Relaxed surfaces of Na2MgSnTe4 (I-42m)

Miller indices refer to the conventional cell with roughly a = 8.2 Å, c = 7.2 Å. A slab's termination, or an adsorbate's site, needn't be the most stable one. Unless it was free, the lattice is the bulk crystal's, which may come from another functional.

A (110) slab (6 Mg, 12 Na, 6 Sn and 24 Te atoms), relaxed in r2SCAN+rVV10:
48
Lattice="7.1611 0 0 0 11.6918 0 0 0 32.3577" pbc="T T F"
Na 7.131 2.941 8.027
Na 7.131 8.751 8.027
Te 1.457 0 8.058
Te 5.579 5.846 8.069
Mg 3.432 0 10.131
Sn 3.725 5.846 10.153
Te 1.95 3.725 10.319
Te 1.95 7.966 10.319
Sn 7.085 0 10.374
Te 5.316 2.109 10.379
Mg 0.097 5.846 10.389
Te 5.316 9.583 10.379
Te 1.762 0 12.43
Te 5.326 5.846 12.421
Na 3.586 2.919 13.236
Na 3.586 8.773 13.236
Na 7.159 2.915 13.281
Na 7.159 8.777 13.281
Te 5.323 0 14.03
Te 1.745 5.846 14.022
Mg 0 0 16.179
Sn 3.59 0 16.179
Te 1.847 2.148 16.179
Te 5.427 3.703 16.179
Sn 0.016 5.846 16.179
Mg 3.579 5.846 16.179
Te 5.427 7.989 16.179
Te 1.847 9.543 16.179
Te 5.323 0 18.328
Te 1.745 5.846 18.336
Na 3.586 2.919 19.122
Na 7.159 2.915 19.076
Na 3.586 8.773 19.122
Na 7.159 8.777 19.076
Te 1.762 0 19.927
Te 5.326 5.846 19.937
Sn 7.085 0 21.984
Te 5.316 2.109 21.979
Te 1.95 3.725 22.039
Mg 0.097 5.846 21.968
Te 1.95 7.966 22.039
Te 5.316 9.583 21.979
Mg 3.432 0 22.227
Sn 3.725 5.846 22.205
Te 1.457 0 24.3
Na 7.131 2.941 24.331
Te 5.579 5.846 24.289
Na 7.131 8.751 24.331

A (110) slab (3 Mg, 6 Na, 3 Sn and 12 Te atoms), relaxed in r2SCAN+rVV10 with the first 12 atoms held:
24
Lattice="6.8553 0 0 -3.115 6.1067 0 0 0 31.5862" pbc="T T F"
Te 0.909 1.483 12.484
Na 4.363 1.527 13.256
Na -0.622 4.58 13.256
Te 2.779 4.537 14.027
Mg 0 0 16.179
Te 2.796 0.446 16.179
Te -0.873 2.694 16.179
Sn 1.87 3.053 16.179
Te 2.779 4.537 18.33
Na 4.363 1.527 19.102
Na -0.622 4.58 19.102
Te 0.909 1.483 19.873
Te 0.993 1.622 7.824
Na 4.274 1.486 8.019
Na -0.619 4.483 8.019
Sn 0.013 0.022 10.244
Mg 1.817 2.966 10.307
Te 4.599 3.379 10.355
Te 0.92 5.632 10.355
Te 4.642 3.475 21.954
Te 0.987 5.715 21.954
Sn 3.725 6.081 22.026
Mg 1.85 3.02 22.086
Te 0.877 1.431 24.15

A (100) slab (3 Mg, 6 Na, 3 Sn and 12 Te atoms), relaxed in r2SCAN+rVV10:
24
Lattice="7.1611 0 0 0 8.2673 0 0 0 26.13" pbc="T T F"
Te 1.86 1.679 7.311
Te 5.301 6.589 7.311
Mg 0 0 8.648
Sn 3.581 0 8.664
Na 3.581 4.134 9.107
Na 0 4.134 9.181
Te 5.323 1.526 10.217
Te 1.838 6.742 10.217
Te 1.745 2.56 11.594
Te 5.416 5.707 11.594
Na 0 0 13.065
Na 3.581 0 13.065
Sn 0 4.134 13.065
Mg 3.581 4.134 13.065
Te 5.416 2.56 14.536
Te 1.745 5.707 14.536
Te 1.838 1.526 15.913
Te 5.323 6.742 15.913
Na 0 4.134 16.948
Na 3.581 4.134 17.023
Mg 0 0 17.482
Sn 3.581 0 17.466
Te 5.301 1.679 18.819
Te 1.86 6.589 18.819

A (310) slab (4 Mg, 8 Na, 4 Sn and 16 Te atoms), relaxed in r2SCAN+rVV10 with the first 12 atoms held:
32
Lattice="7.1611 0 0 -3.5805 13.0718 0 0 0 26.5117" pbc="T T F"
Te -1.74 6.881 11.259
Sn 0 0 11.949
Mg 3.581 0 11.949
Te 1.841 6.191 12.639
Te 1.74 1.924 12.911
Na 0 9.15 13.256
Na 3.581 9.15 13.256
Te 5.32 3.304 13.601
Te 1.841 12.11 13.873
Mg 0 5.229 14.563
Sn 3.581 5.229 14.563
Te -1.74 11.42 15.253
Te -1.688 8.744 7.337
Te 1.717 5.594 8.359
Na 3.629 11.252 8.556
Na 0.03 11.365 8.625
Mg 3.608 7.549 9.197
Sn 0.003 7.584 9.231
Te 5.451 0.836 9.823
Te 1.79 9.482 10.217
Na 3.532 4.057 11.034
Te -1.815 11.109 11.044
Na 0.031 4.061 11.075
Te -1.827 7.149 15.427
Na 0.033 1.037 15.778
Na 3.578 1.177 15.831
Te 1.718 8.704 16.137
Te 1.861 4.035 16.371
Mg 3.578 10.527 17.302
Sn 0.018 10.576 17.282
Te 1.756 12.65 17.985
Te -1.71 9.807 19.191
